Relaxed structures: BaRuNi3O8

In BaRuNi3O8, every Ba atom was replaced by Ca or Sr. Each began in the structure of BaRuNi3O8, and the atoms and the lattice relaxed within its symmetry.

BaRuNi3O8 (R-3m), spin-polarized, relaxed in r2SCAN (VASP):
{"group": "R-3m", "cell": {"a": 5.795, "c": 18.832}, "sites": [["Ba", "3a", 0, 0, 0], ["Ni", "9d", 0, 0.5, 0.5], ["O", "6c", 0, 0, 0.2113], ["O", "18h", 0.0105, 0.5053, 0.2237], ["Ru", "3b", 0, 0, 0.5]]}

BaRuNi3O8 (R-3m), spin-polarized, relaxed in PBEsol (VASP) (doubtful):
{"group": "R-3m", "cell": {"a": 5.784, "c": 18.489}, "sites": [["Ba", "3a", 0, 0, 0], ["Ni", "9d", 0, 0.5, 0.5], ["O", "6c", 0, 0, 0.2176], ["O", "18h", 0.0085, 0.5043, 0.7806], ["Ru", "3b", 0, 0, 0.5]]}

CaRuNi3O8 (R-3m), spin-polarized, relaxed in PBEsol (VASP) (doubtful):
{"group": "R-3m", "cell": {"a": 5.765, "c": 16.273}, "sites": [["Ca", "3a", 0, 0, 0], ["Ni", "9d", 0, 0.5, 0.5], ["O", "6c", 0, 0, 0.2238], ["O", "18h", 0.0101, 0.5051, 0.7726], ["Ru", "3b", 0, 0, 0.5]]}

SrRuNi3O8 (R-3m), spin-polarized, relaxed in PBEsol (VASP) (doubtful):
{"group": "R-3m", "cell": {"a": 5.775, "c": 17.429}, "sites": [["Ni", "9d", 0, 0.5, 0.5], ["O", "6c", 0, 0, 0.2201], ["O", "18h", 0.0083, 0.5042, 0.7768], ["Ru", "3b", 0, 0, 0.5], ["Sr", "3a", 0, 0, 0]]}

CaRuNi3O8 (R-3m), held on the lattice of BaRuNi3O8, spin-polarized, relaxed in r2SCAN (VASP):
{"group": "R-3m", "cell": {"a": 5.796, "c": 18.831}, "sites": [["Ca", "3a", 0, 0, 0], ["Ni", "9d", 0, 0.5, 0.5], ["O", "6c", 0, 0, 0.2107], ["O", "18h", 0.0068, 0.5034, 0.2255], ["Ru", "3b", 0, 0, 0.5]]}

CaRuNi3O8 (R-3m), held on the lattice of BaRuNi3O8, spin-polarized, relaxed in PBEsol (VASP) (doubtful):
{"group": "R-3m", "cell": {"a": 5.785, "c": 18.489}, "sites": [["Ca", "3a", 0, 0, 0], ["Ni", "9d", 0, 0.5, 0.5], ["O", "6c", 0, 0, 0.2163], ["O", "18h", 0.0116, 0.5058, 0.7783], ["Ru", "3b", 0, 0, 0.5]]}
